Relaxed structures from a DFT study of the reaction Cu(dmap)2* → Cu(dmap)* + dmap* on Al-terminated θ-CuAl2(001) precovered with 3.8 CH3 per nm²

They can include metastable forms and reference structures, such as a clean host or a free molecule. Learned potentials proposed many of the starting structures, and made any amorphous part.

A slab (Al80C7Cu30H21), relaxed in rev-vdW-DF2 with the first 60 atoms held:
138
Lattice="13.5152 0 0 0 13.5152 0 0 0 25" pbc="T T F"
Al 2.275 0.068 6
Al 5.474 0.428 6
Al 13.447 2.275 6
Al 3.131 2.635 6
Al 7.681 2.771 6
Al 10.88 3.131 6
Al 5.338 4.978 6
Al 8.537 5.338 6
Al 13.087 5.474 6
Al 2.771 5.834 6
Al 10.744 7.681 6
Al 0.428 8.041 6
Al 4.978 8.177 6
Al 8.177 8.537 6
Al 2.635 10.384 6
Al 5.834 10.744 6
Al 10.384 10.88 6
Al 0.068 11.24 6
Al 8.041 13.087 6
Al 11.24 13.447 6
Cu 0 0 7.218
Cu 9.461 1.352 7.218
Cu 5.406 2.703 7.218
Cu 1.352 4.055 7.218
Cu 10.812 5.406 7.218
Cu 6.758 6.758 7.218
Cu 2.703 8.109 7.218
Cu 12.164 9.461 7.218
Cu 8.109 10.812 7.218
Cu 4.055 12.164 7.218
Al 3.987 0.924 8.435
Al 7.186 1.284 8.435
Al 11.736 1.419 8.435
Al 1.419 1.779 8.435
Al 9.393 3.627 8.435
Al 12.591 3.987 8.435
Al 3.627 4.122 8.435
Al 6.826 4.482 8.435
Al 1.284 6.33 8.435
Al 4.482 6.69 8.435
Al 9.033 6.826 8.435
Al 12.232 7.186 8.435
Al 6.69 9.033 8.435
Al 9.889 9.393 8.435
Al 0.924 9.529 8.435
Al 4.122 9.889 8.435
Al 12.096 11.736 8.435
Al 1.779 12.096 8.435
Al 6.33 12.232 8.435
Al 9.529 12.591 8.435
Cu 0 0 9.653
Cu 9.461 1.352 9.653
Cu 5.406 2.703 9.653
Cu 1.352 4.055 9.653
Cu 10.812 5.406 9.653
Cu 6.758 6.758 9.653
Cu 2.703 8.109 9.653
Cu 12.164 9.461 9.653
Cu 8.109 10.812 9.653
Cu 4.055 12.164 9.653
Al 5.48 0.404 10.794
Al 13.458 2.253 10.801
Al 7.681 2.737 10.837
Al 10.91 3.082 10.764
Al 5.346 4.961 10.814
Al 8.527 5.294 10.816
Al 13.096 5.499 10.777
Al 2.812 5.814 10.774
Al 10.723 7.705 10.789
Al 0.43 8.078 10.842
Al 4.991 8.22 10.774
Al 8.192 8.545 10.804
Al 10.382 10.937 10.773
Al 8.054 13.056 10.841
Al 2.267 0.083 10.905
Al 3.123 2.559 10.875
Al 2.574 10.414 10.85
Al 5.838 10.798 10.889
Al 0.067 11.258 10.906
Al 11.238 13.477 10.859
Cu 5.393 2.658 12.128
Cu 1.353 3.976 12.101
Cu 10.767 5.38 12.1
Cu 6.785 6.723 12.111
Cu 2.649 8.097 12.132
Cu 8.072 10.84 12.149
Cu 4.048 12.166 12.142
Cu 13.465 0.031 12.156
Cu 9.468 1.276 12.163
Cu 12.211 9.453 12.155
Al 12.436 3.795 12.93
Al 7.141 1.008 12.973
Al 3.66 4.223 13.042
Al 1.236 6.21 13.012
Al 12.218 7.085 13.022
Al 6.652 8.983 13.048
Al 4.168 9.802 13.015
Al 11.82 11.766 12.994
Al 9.363 3.573 13.094
Al 6.879 4.432 13.092
Al 4.507 6.709 13.084
Al 9.078 6.939 13.055
Al 9.899 9.449 13.097
Al 1.764 12.127 13.14
Al 4.451 0.739 13.433
Al 0.855 1.932 13.462
Al 11.562 1.148 13.556
Al 0.725 8.871 13.576
Al 6.205 11.915 13.566
Al 9.243 12.584 13.567
C 1.587 11.951 15.107
C 4.342 1.057 15.4
C 1.199 2.229 15.403
H 0.578 11.655 15.428
C 5.881 11.478 15.504
H 1.767 12.968 15.488
C 11.463 1.165 15.557
H 4.28 2.136 15.605
H 2.226 2.56 15.598
C 0.782 8.868 15.57
H 2.321 11.282 15.575
C 9.062 12.393 15.554
H 0.526 3.046 15.707
H 4.799 11.393 15.697
H 5.288 0.695 15.831
H 6.352 10.53 15.805
H 8.568 11.437 15.782
H 3.52 0.548 15.919
H 10.416 1.187 15.89
H 11.957 2.074 15.931
H 0.576 7.843 15.912
H 11.955 0.297 16.022
H 0.982 1.358 16.037
H 1.765 9.164 15.963
H 0.02 9.53 16.009
H 10.068 12.367 15.997
H 8.493 13.197 16.045
H 6.277 12.27 16.156
